Relaxed structures: I4/mmm Ba4Sb2O(101) on Cmc21 Si2N2O(100)

2 cells of Ba4Sb2O(101) on 4 of Si2N2O(100), with [010] along [010]; the film is strained by +4.5% and +2.2% in the plane and −1.5% along its normal. The learned potential PET-MAD placed the film on the substrate, for up to three pairs of terminations. DFT then relaxed up to 6 Å on each side of the interface, with the rest of the substrate held and the rest of the film rigid, and the same atoms of each slab alone.

The interface (40 Ba, 80 N, 50 O, 20 Sb and 80 Si atoms), relaxed in r2SCAN+rVV10:
270
Lattice="0 5.4893 0 -19.3954 0 0 0 0 60.48" pbc="T T F"
O -19.055 1.614 7.319
O -14.207 1.614 7.319
O -9.358 1.614 7.319
O -4.509 1.614 7.319
Si -19.338 1.877 8.788
Si -14.489 1.877 8.788
Si -9.64 1.877 8.788
Si -4.791 1.877 8.788
Si -16.996 3.494 9.347
Si -12.147 3.494 9.347
Si -7.298 3.494 9.347
Si -2.449 3.494 9.347
N -16.179 2.065 9.36
N -11.33 2.065 9.36
N -6.482 2.065 9.36
N -1.633 2.065 9.36
N -18.636 3.452 9.384
N -13.787 3.452 9.384
N -8.938 3.452 9.384
N -4.09 3.452 9.384
N -16.193 4.841 9.878
N -11.344 4.841 9.878
N -6.495 4.841 9.878
N -1.646 4.841 9.878
N -18.649 0.736 9.976
N -13.801 0.736 9.976
N -8.952 0.736 9.976
N -4.103 0.736 9.976
Si -16.984 0.851 10.279
Si -12.135 0.851 10.279
Si -7.286 0.851 10.279
Si -2.437 0.851 10.279
Si -19.365 4.72 10.287
Si -14.516 4.72 10.287
Si -9.667 4.72 10.287
Si -4.818 4.72 10.287
O -16.689 1.145 11.851
O -11.84 1.145 11.851
O -6.991 1.145 11.851
O -2.143 1.145 11.851
O -19.172 4.321 11.852
O -14.323 4.321 11.852
O -9.474 4.321 11.852
O -4.625 4.321 11.852
Si -16.972 0.83 13.421
Si -12.123 0.83 13.421
Si -7.274 0.83 13.421
Si -2.425 0.83 13.421
Si -14.548 4.659 13.421
Si -9.699 4.659 13.421
Si -4.85 4.659 13.421
Si -0.001 4.659 13.421
N -18.646 0.682 13.783
N -13.797 0.682 13.783
N -8.948 0.682 13.783
N -4.1 0.682 13.783
N -16.222 4.807 13.783
N -11.373 4.807 13.783
N -6.524 4.807 13.783
N -1.675 4.807 13.783
N -16.222 2.062 14.36
N -11.373 2.062 14.36
N -6.524 2.062 14.36
N -1.675 2.062 14.36
N -18.646 3.427 14.36
N -13.797 3.427 14.36
N -8.948 3.427 14.36
N -4.1 3.427 14.36
Si -14.548 1.915 14.722
Si -9.699 1.915 14.722
Si -4.85 1.915 14.722
Si -0.001 1.915 14.722
Si -16.972 3.575 14.722
Si -12.123 3.575 14.722
Si -7.274 3.575 14.722
Si -2.425 3.575 14.722
O -19.141 1.574 16.29
O -14.292 1.574 16.29
O -9.443 1.574 16.29
O -4.594 1.574 16.29
O -16.716 3.915 16.29
O -11.867 3.915 16.29
O -7.019 3.915 16.29
O -2.17 3.915 16.29
Si -14.548 1.915 17.858
Si -9.699 1.915 17.858
Si -4.85 1.915 17.858
Si -0.001 1.915 17.858
Si -16.972 3.575 17.858
Si -12.123 3.575 17.858
Si -7.274 3.575 17.858
Si -2.425 3.575 17.858
N -16.222 2.062 18.22
N -11.373 2.062 18.22
N -6.524 2.062 18.22
N -1.675 2.062 18.22
N -18.646 3.427 18.22
N -13.797 3.427 18.22
N -8.948 3.427 18.22
N -4.1 3.427 18.22
N -18.646 0.682 18.797
N -13.797 0.682 18.797
N -8.948 0.682 18.797
N -4.1 0.682 18.797
N -16.222 4.807 18.797
N -11.373 4.807 18.797
N -6.524 4.807 18.797
N -1.675 4.807 18.797
Si -16.972 0.83 19.159
Si -12.123 0.83 19.159
Si -7.274 0.83 19.159
Si -2.425 0.83 19.159
Si -14.548 4.659 19.159
Si -9.699 4.659 19.159
Si -4.85 4.659 19.159
Si -0.001 4.659 19.159
O -16.716 1.171 20.727
O -11.867 1.171 20.727
O -7.019 1.171 20.727
O -2.17 1.171 20.727
O -19.141 4.319 20.727
O -14.292 4.319 20.727
O -9.443 4.319 20.727
O -4.594 4.319 20.727
Si -16.972 0.83 22.295
Si -12.123 0.83 22.295
Si -7.274 0.83 22.295
Si -2.425 0.83 22.295
Si -14.548 4.659 22.295
Si -9.699 4.659 22.295
Si -4.85 4.659 22.295
Si -0.001 4.659 22.295
N -18.646 0.682 22.657
N -13.797 0.682 22.657
N -8.948 0.682 22.657
N -4.1 0.682 22.657
N -16.222 4.807 22.657
N -11.373 4.807 22.657
N -6.524 4.807 22.657
N -1.675 4.807 22.657
N -16.222 2.062 23.234
N -11.373 2.062 23.234
N -6.524 2.062 23.234
N -1.675 2.062 23.234
N -18.646 3.427 23.234
N -13.797 3.427 23.234
N -8.948 3.427 23.234
N -4.1 3.427 23.234
Si -14.548 1.915 23.596
Si -9.699 1.915 23.596
Si -4.85 1.915 23.596
Si -0.001 1.915 23.596
Si -16.972 3.575 23.596
Si -12.123 3.575 23.596
Si -7.274 3.575 23.596
Si -2.425 3.575 23.596
O -9.42 1.523 25.133
O -4.55 1.546 25.138
O -6.997 3.97 25.143
O -19.144 1.58 25.155
O -14.289 1.605 25.191
O -16.75 3.895 25.199
O -11.931 3.924 25.173
O -2.139 3.87 25.162
Si -9.73 1.892 26.678
Si -4.858 1.892 26.689
Si -0.009 1.888 26.711
Si -2.436 3.539 26.721
Si -7.291 3.562 26.682
Si -14.522 1.874 26.793
Si -16.942 3.541 26.786
Si -12.134 3.562 26.755
N -11.399 2.023 27.024
N -6.537 2.039 26.978
N -8.963 3.403 27.023
N -16.206 2.014 27.128
N -4.113 3.406 27.051
N -1.666 2.041 27.161
N -18.632 3.368 27.194
N -13.797 3.399 27.22
N -18.648 0.639 27.61
N -8.978 0.679 27.642
N -4.13 0.658 27.621
N -1.706 4.78 27.635
N -11.36 4.769 27.694
N -6.556 4.771 27.691
N -13.779 0.648 27.771
N -16.217 4.751 27.812
Si -7.284 0.853 27.974
Si -0.04 4.656 28.043
Si -16.971 0.813 28.11
Si -12.069 0.818 28.101
Si -2.484 0.784 28.079
Si -9.68 4.613 28.052
Si -4.832 4.624 28.087
Si -14.514 4.625 28.241
O -7.114 1.248 29.522
O -11.655 1.213 29.596
O -9.273 4.293 29.575
O -2.294 0.98 29.662
O -17.019 1.167 29.675
O -19.326 4.493 29.661
Ba -0.052 1.948 30.05
Ba -9.35 1.649 30.506
Ba -6.894 4.232 30.523
Sb -14.112 4.262 30.945
Ba -17.345 4.684 31.258
Ba -2.681 4.641 31.474
Ba -12.39 1.556 31.935
Sb -5.136 1.638 32.057
Sb -9.538 4.424 33.203
Sb -19.019 1.695 33.337
Ba -15.696 1.765 34.016
Ba -6.078 4.443 34.156
O -12.71 1.709 34.632
Ba -3.006 1.714 34.635
Ba -12.704 4.459 34.635
O -3.012 4.454 34.632
Ba -9.629 1.679 35.493
Ba -19.326 4.423 35.493
Sb -6.194 1.712 36.413
Sb -15.891 4.456 36.413
Ba -13.445 1.717 37.121
Ba -3.747 4.462 37.121
Sb -1.305 1.715 37.826
Sb -11.003 4.46 37.826
Ba -17.262 1.749 38.75
Ba -7.565 4.493 38.75
O -14.196 1.709 39.604
Ba -4.492 1.714 39.607
Ba -14.19 4.459 39.607
O -4.498 4.454 39.604
Ba -11.115 1.679 40.465
Ba -1.417 4.423 40.465
Sb -7.68 1.712 41.386
Sb -17.377 4.456 41.386
Ba -14.931 1.717 42.094
Ba -5.233 4.462 42.094
Sb -2.791 1.715 42.799
Sb -12.489 4.46 42.799
Ba -18.748 1.749 43.722
Ba -9.05 4.493 43.722
O -15.681 1.709 44.577
Ba -5.978 1.714 44.58
Ba -15.676 4.459 44.58
O -5.984 4.454 44.577
Ba -12.601 1.679 45.438
Ba -2.903 4.423 45.438
Sb -9.166 1.712 46.358
Sb -18.863 4.456 46.358
Ba -16.417 1.717 47.066
Ba -6.719 4.462 47.066
Sb -4.277 1.715 47.771
Sb -13.974 4.46 47.771
Ba -0.684 1.714 48.769
Ba -10.382 4.458 48.769
Ba -7.545 1.713 49.526
Ba -17.243 4.458 49.526
O -17.519 1.714 49.62
O -7.822 4.459 49.62
Ba -13.903 1.716 50.223
Ba -4.205 4.46 50.223
Sb -10.598 1.715 51.508
Sb -0.9 4.46 51.508
Ba -17.53 1.717 52.17
Ba -7.832 4.462 52.17
Sb -5.58 1.713 52.293
Sb -15.278 4.457 52.293
Ba -2.432 1.718 53.112
Ba -12.129 4.463 53.112

The slab of Cmc21 Si2N2O(100) alone (80 N, 40 O and 80 Si atoms), relaxed in r2SCAN+rVV10:
200
Lattice="0 5.4893 0 -19.3954 0 0 0 0 35.84" pbc="T T F"
O -19.055 1.614 6.73
O -14.207 1.614 6.73
O -9.358 1.614 6.73
O -4.509 1.614 6.73
Si -19.338 1.877 8.198
Si -14.489 1.877 8.198
Si -9.64 1.877 8.198
Si -4.791 1.877 8.198
N -16.179 2.065 8.77
N -11.33 2.065 8.77
N -6.482 2.065 8.77
N -1.633 2.065 8.77
N -18.636 3.452 8.795
Si -16.996 3.494 8.757
N -13.787 3.452 8.795
Si -12.147 3.494 8.757
N -8.938 3.452 8.795
Si -7.298 3.494 8.757
N -4.09 3.452 8.795
Si -2.449 3.494 8.757
N -16.193 4.841 9.289
N -11.344 4.841 9.289
N -6.495 4.841 9.289
N -1.646 4.841 9.289
N -18.649 0.736 9.386
N -13.801 0.736 9.386
N -8.952 0.736 9.386
N -4.103 0.736 9.386
Si -16.984 0.851 9.689
Si -12.135 0.851 9.689
Si -7.286 0.851 9.689
Si -2.437 0.851 9.689
Si -19.365 4.72 9.697
Si -14.516 4.72 9.697
Si -9.667 4.72 9.697
Si -4.818 4.72 9.697
O -16.689 1.145 11.262
O -11.84 1.145 11.262
O -6.991 1.145 11.262
O -2.143 1.145 11.262
O -19.172 4.321 11.262
O -14.323 4.321 11.262
O -9.474 4.321 11.262
O -4.625 4.321 11.262
Si -16.972 0.83 12.831
Si -12.123 0.83 12.831
Si -7.274 0.83 12.831
Si -2.425 0.83 12.831
Si -14.548 4.659 12.831
Si -9.699 4.659 12.831
Si -4.85 4.659 12.831
Si -0.001 4.659 12.831
N -18.646 0.682 13.193
N -13.797 0.682 13.193
N -8.948 0.682 13.193
N -4.1 0.682 13.193
N -16.222 4.807 13.193
N -11.373 4.807 13.193
N -6.524 4.807 13.193
N -1.675 4.807 13.193
N -16.222 2.062 13.77
N -11.373 2.062 13.77
N -6.524 2.062 13.77
N -1.675 2.062 13.77
N -18.646 3.427 13.77
N -13.797 3.427 13.77
N -8.948 3.427 13.77
N -4.1 3.427 13.77
Si -14.548 1.915 14.132
Si -9.699 1.915 14.132
Si -4.85 1.915 14.132
Si -0.001 1.915 14.132
Si -16.972 3.575 14.132
Si -12.123 3.575 14.132
Si -7.274 3.575 14.132
Si -2.425 3.575 14.132
O -19.141 1.574 15.7
O -14.292 1.574 15.7
O -9.443 1.574 15.7
O -4.594 1.574 15.7
O -16.716 3.915 15.7
O -11.867 3.915 15.7
O -7.019 3.915 15.7
O -2.17 3.915 15.7
Si -14.548 1.915 17.268
Si -9.699 1.915 17.268
Si -4.85 1.915 17.268
Si -0.001 1.915 17.268
Si -16.972 3.575 17.268
Si -12.123 3.575 17.268
Si -7.274 3.575 17.268
Si -2.425 3.575 17.268
N -16.222 2.062 17.631
N -11.373 2.062 17.631
N -6.524 2.062 17.631
N -1.675 2.062 17.631
N -18.646 3.427 17.631
N -13.797 3.427 17.631
N -8.948 3.427 17.631
N -4.1 3.427 17.631
N -18.646 0.682 18.207
N -13.797 0.682 18.207
N -8.948 0.682 18.207
N -4.1 0.682 18.207
N -16.222 4.807 18.207
N -11.373 4.807 18.207
N -6.524 4.807 18.207
N -1.675 4.807 18.207
Si -16.972 0.83 18.57
Si -12.123 0.83 18.57
Si -7.274 0.83 18.57
Si -2.425 0.83 18.57
Si -14.548 4.659 18.57
Si -9.699 4.659 18.57
Si -4.85 4.659 18.57
Si -0.001 4.659 18.57
O -16.716 1.171 20.137
O -11.867 1.171 20.137
O -7.019 1.171 20.137
O -2.17 1.171 20.137
O -19.141 4.319 20.137
O -14.292 4.319 20.137
O -9.443 4.319 20.137
O -4.594 4.319 20.137
Si -16.972 0.83 21.705
Si -12.123 0.83 21.705
Si -7.274 0.83 21.705
Si -2.425 0.83 21.705
Si -14.548 4.659 21.705
Si -9.699 4.659 21.705
Si -4.85 4.659 21.705
Si -0.001 4.659 21.705
N -18.646 0.682 22.068
N -13.797 0.682 22.068
N -8.948 0.682 22.068
N -4.1 0.682 22.068
N -16.222 4.807 22.068
N -11.373 4.807 22.068
N -6.524 4.807 22.068
N -1.675 4.807 22.068
N -16.222 2.062 22.644
N -11.373 2.062 22.644
N -6.524 2.062 22.644
N -1.675 2.062 22.644
N -18.646 3.427 22.644
N -13.797 3.427 22.644
N -8.948 3.427 22.644
N -4.1 3.427 22.644
Si -14.548 1.915 23.007
Si -9.699 1.915 23.007
Si -4.85 1.915 23.007
Si -0.001 1.915 23.007
Si -16.972 3.575 23.007
Si -12.123 3.575 23.007
Si -7.274 3.575 23.007
Si -2.425 3.575 23.007
O -19.101 1.595 24.572
O -14.252 1.595 24.572
O -9.403 1.595 24.572
O -4.554 1.595 24.572
O -16.748 3.922 24.576
O -11.899 3.922 24.576
O -7.051 3.922 24.576
O -2.202 3.922 24.576
Si -14.559 1.879 26.147
Si -9.71 1.879 26.147
Si -4.861 1.879 26.147
Si -0.012 1.879 26.147
Si -16.942 3.503 26.139
Si -12.093 3.503 26.139
Si -7.244 3.503 26.139
Si -2.395 3.503 26.139
N -16.226 1.992 26.431
N -11.377 1.992 26.431
N -6.528 1.992 26.431
N -1.679 1.992 26.431
N -18.618 3.376 26.557
N -13.769 3.376 26.557
N -8.92 3.376 26.557
N -4.071 3.376 26.557
N -18.603 0.658 27.05
N -13.754 0.658 27.05
N -8.906 0.658 27.05
N -4.056 0.658 27.05
N -16.217 4.768 27.049
N -11.368 4.768 27.049
N -6.519 4.768 27.049
N -1.67 4.768 27.049
Si -14.577 4.724 27.095
Si -9.728 4.725 27.095
Si -4.879 4.724 27.095
Si -0.03 4.725 27.095
Si -16.918 0.855 27.634
Si -12.069 0.855 27.634
Si -7.22 0.855 27.634
Si -2.371 0.855 27.634
O -16.638 1.165 29.09
O -11.79 1.165 29.09
O -6.941 1.165 29.09
O -2.092 1.165 29.09

The strained slab of I4/mmm Ba4Sb2O(101) alone (40 Ba, 10 O and 20 Sb atoms), relaxed in r2SCAN+rVV10:
70
Lattice="0 5.4893 0 -19.3954 0 0 0 0 38.4" pbc="T T F"
Ba -1.556 1.904 7.533
Ba -11.257 4.65 7.53
O -10.57 1.472 7.799
O -0.872 4.219 7.801
Ba -8.325 1.698 8.796
Ba -18.022 4.446 8.797
Sb -4.691 1.819 9.31
Sb -14.388 4.566 9.31
Ba -12.211 1.841 9.838
Ba -2.515 4.584 9.837
Sb -19.22 1.702 10.666
Sb -9.523 4.445 10.665
Ba -15.7 1.752 11.579
Ba -6.003 4.496 11.579
O -12.721 1.773 12.4
Ba -3.018 1.778 12.403
Ba -12.716 4.523 12.403
O -3.024 4.518 12.4
Ba -9.64 1.743 13.261
Ba -19.338 4.487 13.261
Sb -6.205 1.776 14.181
Sb -15.903 4.52 14.181
Ba -13.457 1.781 14.889
Ba -3.759 4.526 14.889
Sb -1.316 1.779 15.594
Sb -11.014 4.524 15.594
Ba -17.274 1.813 16.518
Ba -7.576 4.558 16.518
O -14.207 1.773 17.373
Ba -4.504 1.778 17.375
Ba -14.202 4.523 17.375
O -4.51 4.518 17.373
Ba -11.126 1.743 18.233
Ba -1.429 4.487 18.233
Sb -7.691 1.776 19.154
Sb -17.389 4.52 19.154
Ba -14.943 1.781 19.862
Ba -5.245 4.526 19.862
Sb -2.802 1.779 20.567
Sb -12.5 4.524 20.567
Ba -18.76 1.813 21.491
Ba -9.062 4.558 21.491
O -15.693 1.773 22.345
Ba -5.99 1.778 22.348
Ba -15.688 4.523 22.348
O -5.995 4.518 22.345
Ba -12.612 1.743 23.206
Ba -2.915 4.487 23.206
Sb -9.177 1.776 24.126
Sb -18.875 4.52 24.126
Ba -16.428 1.781 24.834
Ba -6.731 4.526 24.834
Sb -4.288 1.779 25.54
Sb -13.986 4.524 25.54
Ba -0.696 1.778 26.537
Ba -10.393 4.522 26.537
Ba -7.557 1.777 27.294
Ba -17.255 4.522 27.294
O -17.531 1.779 27.388
O -7.833 4.523 27.388
Ba -13.914 1.78 27.992
Ba -4.217 4.524 27.992
Sb -10.61 1.779 29.276
Sb -0.912 4.524 29.276
Ba -17.541 1.782 29.938
Ba -7.844 4.526 29.938
Sb -5.592 1.777 30.061
Sb -15.29 4.521 30.061
Ba -2.443 1.782 30.88
Ba -12.141 4.527 30.88

The interface (40 Ba, 80 N, 50 O, 20 Sb and 80 Si atoms), relaxed in r2SCAN+rVV10:
270
Lattice="0 5.4893 0 -19.3954 0 0 0 0 60.48" pbc="T T F"
O -19.055 1.614 6.999
O -14.207 1.614 6.999
O -9.358 1.614 6.999
O -4.509 1.614 6.999
Si -19.338 1.877 8.468
Si -14.489 1.877 8.468
Si -9.64 1.877 8.468
Si -4.791 1.877 8.468
N -16.179 2.065 9.04
N -11.33 2.065 9.04
N -6.482 2.065 9.04
N -1.633 2.065 9.04
Si -16.996 3.494 9.027
Si -12.147 3.494 9.027
Si -7.298 3.494 9.027
Si -2.449 3.494 9.027
N -18.636 3.452 9.065
N -13.787 3.452 9.065
N -8.938 3.452 9.065
N -4.09 3.452 9.065
N -16.193 4.841 9.558
N -11.344 4.841 9.558
N -6.495 4.841 9.558
N -1.646 4.841 9.558
N -18.649 0.736 9.656
N -13.801 0.736 9.656
N -8.952 0.736 9.656
N -4.103 0.736 9.656
Si -16.984 0.851 9.959
Si -12.135 0.851 9.959
Si -7.286 0.851 9.959
Si -2.437 0.851 9.959
Si -19.365 4.72 9.967
Si -14.516 4.72 9.967
Si -9.667 4.72 9.967
Si -4.818 4.72 9.967
O -16.689 1.145 11.532
O -11.84 1.145 11.532
O -6.991 1.145 11.532
O -2.143 1.145 11.532
O -19.172 4.321 11.532
O -14.323 4.321 11.532
O -9.474 4.321 11.532
O -4.625 4.321 11.532
Si -16.972 0.83 13.101
Si -12.123 0.83 13.101
Si -7.274 0.83 13.101
Si -2.425 0.83 13.101
Si -14.548 4.659 13.101
Si -9.699 4.659 13.101
Si -4.85 4.659 13.101
Si -0.001 4.659 13.101
N -18.646 0.682 13.463
N -13.797 0.682 13.463
N -8.948 0.682 13.463
N -4.1 0.682 13.463
N -16.222 4.807 13.463
N -11.373 4.807 13.463
N -6.524 4.807 13.463
N -1.675 4.807 13.463
N -16.222 2.062 14.04
N -11.373 2.062 14.04
N -6.524 2.062 14.04
N -1.675 2.062 14.04
N -18.646 3.427 14.04
N -13.797 3.427 14.04
N -8.948 3.427 14.04
N -4.1 3.427 14.04
Si -14.548 1.915 14.402
Si -9.699 1.915 14.402
Si -4.85 1.915 14.402
Si -0.001 1.915 14.402
Si -16.972 3.575 14.402
Si -12.123 3.575 14.402
Si -7.274 3.575 14.402
Si -2.425 3.575 14.402
O -19.141 1.574 15.97
O -14.292 1.574 15.97
O -9.443 1.574 15.97
O -4.594 1.574 15.97
O -16.716 3.915 15.97
O -11.867 3.915 15.97
O -7.019 3.915 15.97
O -2.17 3.915 15.97
Si -14.548 1.915 17.538
Si -9.699 1.915 17.538
Si -4.85 1.915 17.538
Si -0.001 1.915 17.538
Si -16.972 3.575 17.538
Si -12.123 3.575 17.538
Si -7.274 3.575 17.538
Si -2.425 3.575 17.538
N -16.222 2.062 17.9
N -11.373 2.062 17.9
N -6.524 2.062 17.9
N -1.675 2.062 17.9
N -18.646 3.427 17.9
N -13.797 3.427 17.9
N -8.948 3.427 17.9
N -4.1 3.427 17.9
N -18.646 0.682 18.477
N -13.797 0.682 18.477
N -8.948 0.682 18.477
N -4.1 0.682 18.477
N -16.222 4.807 18.477
N -11.373 4.807 18.477
N -6.524 4.807 18.477
N -1.675 4.807 18.477
Si -16.972 0.83 18.839
Si -12.123 0.83 18.839
Si -7.274 0.83 18.839
Si -2.425 0.83 18.839
Si -14.548 4.659 18.839
Si -9.699 4.659 18.839
Si -4.85 4.659 18.839
Si -0.001 4.659 18.839
O -16.716 1.171 20.407
O -11.867 1.171 20.407
O -7.019 1.171 20.407
O -2.17 1.171 20.407
O -19.141 4.319 20.407
O -14.292 4.319 20.407
O -9.443 4.319 20.407
O -4.594 4.319 20.407
Si -16.972 0.83 21.975
Si -12.123 0.83 21.975
Si -7.274 0.83 21.975
Si -2.425 0.83 21.975
Si -14.548 4.659 21.975
Si -9.699 4.659 21.975
Si -4.85 4.659 21.975
Si -0.001 4.659 21.975
N -18.646 0.682 22.337
N -13.797 0.682 22.337
N -8.948 0.682 22.337
N -4.1 0.682 22.337
N -16.222 4.807 22.337
N -11.373 4.807 22.337
N -6.524 4.807 22.337
N -1.675 4.807 22.337
N -16.222 2.062 22.914
N -11.373 2.062 22.914
N -6.524 2.062 22.914
N -1.675 2.062 22.914
N -18.646 3.427 22.914
N -13.797 3.427 22.914
N -8.948 3.427 22.914
N -4.1 3.427 22.914
Si -14.548 1.915 23.277
Si -9.699 1.915 23.277
Si -4.85 1.915 23.277
Si -0.001 1.915 23.277
Si -16.972 3.575 23.277
Si -12.123 3.575 23.277
Si -7.274 3.575 23.277
Si -2.425 3.575 23.277
O -19.174 1.53 24.826
O -14.253 1.542 24.847
O -9.458 1.556 24.836
O -4.537 1.616 24.826
O -11.861 3.866 24.849
O -7.006 3.974 24.846
O -16.713 3.907 24.852
O -2.211 3.867 24.858
Si -14.52 1.838 26.438
Si -19.383 1.853 26.393
Si -9.724 1.924 26.385
Si -4.87 1.931 26.371
Si -16.93 3.518 26.426
Si -2.431 3.547 26.43
Si -12.137 3.557 26.425
Si -7.268 3.591 26.409
N -16.206 1.979 26.73
N -6.536 2.048 26.671
N -1.654 2.05 26.833
N -18.622 3.352 26.758
N -13.803 3.382 26.788
N -8.944 3.435 26.752
N -11.366 2.063 26.858
N -4.112 3.41 26.854
N -4.104 0.664 27.216
N -18.666 0.59 27.29
N -8.947 0.721 27.342
N -11.369 4.815 27.299
N -1.675 4.781 27.312
N -16.196 4.733 27.424
N -13.794 0.636 27.476
N -6.543 4.798 27.472
Si -16.982 0.776 27.706
Si -2.452 0.778 27.651
Si -9.703 4.692 27.732
Si -7.274 0.904 27.759
Si -19.383 4.543 27.797
Si -4.838 4.706 27.75
Si -12.103 0.8 27.86
Si -14.51 4.555 27.879
O -17.023 1.212 29.237
O -7.167 1.53 29.218
O -2.452 0.984 29.293
O -11.662 1.006 29.391
Ba -9.628 2.375 29.839
Ba -19.357 1.307 30.151
Sb -3.832 5.239 30.234
Sb -13.859 3.685 30.322
Ba -6.109 2.932 30.965
Ba -15.81 0.806 31.244
Ba -12.005 0.566 31.928
Sb -8.526 0.083 32.188
Sb -18.444 3.795 32.252
Ba -2.389 3.337 33.096
O -5.01 3.098 33.402
Ba -5.435 0.456 33.649
Ba -15.208 3.451 33.656
O -15.586 0.801 33.851
Ba -8.759 3.081 34.596
Ba -18.085 0.762 34.654
Sb -2.312 0.57 35.419
Sb -12.009 3.315 35.419
Ba -14.456 0.575 36.127
Ba -4.758 3.32 36.127
Sb -7.2 0.574 36.832
Sb -16.898 3.318 36.832
Ba -10.638 0.607 37.756
Ba -0.941 3.352 37.756
O -13.705 0.568 38.611
Ba -4.013 0.572 38.614
Ba -13.711 3.317 38.614
O -4.007 3.312 38.611
Ba -16.786 0.537 39.472
Ba -7.088 3.282 39.472
Sb -0.826 0.57 40.392
Sb -10.523 3.315 40.392
Ba -12.97 0.575 41.1
Ba -3.272 3.32 41.1
Sb -5.714 0.574 41.805
Sb -15.412 3.318 41.805
Ba -9.152 0.607 42.729
Ba -18.85 3.352 42.729
O -12.219 0.568 43.583
Ba -2.527 0.572 43.586
Ba -12.225 3.317 43.586
O -2.521 3.312 43.583
Ba -15.3 0.537 44.444
Ba -5.602 3.282 44.444
Sb -18.735 0.57 45.365
Sb -9.037 3.315 45.365
Ba -11.484 0.575 46.073
Ba -1.786 3.32 46.073
Sb -4.229 0.574 46.778
Sb -13.926 3.318 46.778
Ba -7.667 0.607 47.701
Ba -17.364 3.352 47.701
O -10.733 0.568 48.556
Ba -1.041 0.572 48.559
Ba -10.739 3.317 48.559
O -1.036 3.312 48.556
Ba -13.768 0.598 49.384
Ba -4.071 3.343 49.384
Sb -17.251 0.657 50.332
Sb -7.553 3.401 50.332
Ba -10.268 0.51 51.123
Ba -0.57 3.255 51.123
Sb -2.743 0.528 51.638
Sb -12.441 3.272 51.638
Ba -6.398 0.657 52.239
Ba -16.096 3.402 52.239
O -8.663 0.884 53.171
O -18.361 3.628 53.171
Ba -19.061 0.42 53.448
Ba -9.363 3.165 53.448

The strained slab of I4/mmm Ba4Sb2O(101) alone (40 Ba, 10 O and 20 Sb atoms), relaxed in r2SCAN+rVV10:
70
Lattice="0 5.4893 0 -19.3954 0 0 0 0 38.4" pbc="T T F"
Ba -0.418 0.548 7.516
Ba -10.117 3.293 7.516
Sb -3.577 0.551 8.312
Sb -13.275 3.295 8.31
Ba -15.547 0.552 8.46
Ba -5.85 3.296 8.462
Sb -8.604 0.549 9.117
Sb -18.3 3.293 9.116
Ba -11.939 0.549 10.381
Ba -2.238 3.294 10.382
O -15.494 0.55 11.018
O -5.8 3.295 11.019
Ba -5.552 0.553 11.087
Ba -15.247 3.299 11.086
Ba -18.069 0.556 11.856
Ba -8.373 3.301 11.856
Sb -2.28 0.548 12.854
Sb -11.977 3.292 12.854
Ba -14.424 0.553 13.562
Ba -4.726 3.298 13.562
Sb -7.169 0.551 14.267
Sb -16.866 3.296 14.267
Ba -10.607 0.585 15.191
Ba -0.909 3.33 15.191
O -13.673 0.545 16.045
Ba -3.981 0.55 16.048
Ba -13.679 3.295 16.048
O -3.976 3.29 16.045
Ba -16.754 0.515 16.906
Ba -7.056 3.26 16.906
Sb -0.794 0.548 17.826
Sb -10.492 3.292 17.826
Ba -12.938 0.553 18.534
Ba -3.24 3.298 18.534
Sb -5.683 0.551 19.24
Sb -15.38 3.296 19.24
Ba -9.121 0.585 20.163
Ba -18.818 3.33 20.163
O -12.187 0.545 21.018
Ba -2.495 0.55 21.021
Ba -12.193 3.295 21.021
O -2.49 3.29 21.018
Ba -15.268 0.515 21.879
Ba -5.571 3.26 21.879
Sb -18.703 0.548 22.799
Sb -9.006 3.292 22.799
Ba -11.452 0.553 23.507
Ba -1.754 3.298 23.507
Sb -4.197 0.551 24.212
Sb -13.895 3.296 24.212
Ba -7.635 0.585 25.136
Ba -17.332 3.33 25.136
O -10.701 0.545 25.991
Ba -1.009 0.55 25.993
Ba -10.707 3.295 25.993
O -1.004 3.29 25.991
Ba -13.737 0.576 26.818
Ba -4.039 3.321 26.818
Sb -17.219 0.634 27.767
Sb -7.521 3.379 27.767
Ba -10.236 0.488 28.557
Ba -0.538 3.232 28.557
Sb -2.711 0.505 29.072
Sb -12.409 3.25 29.072
Ba -6.366 0.635 29.673
Ba -16.064 3.38 29.673
O -8.631 0.862 30.605
O -18.329 3.606 30.605
Ba -19.029 0.398 30.882
Ba -9.332 3.143 30.882
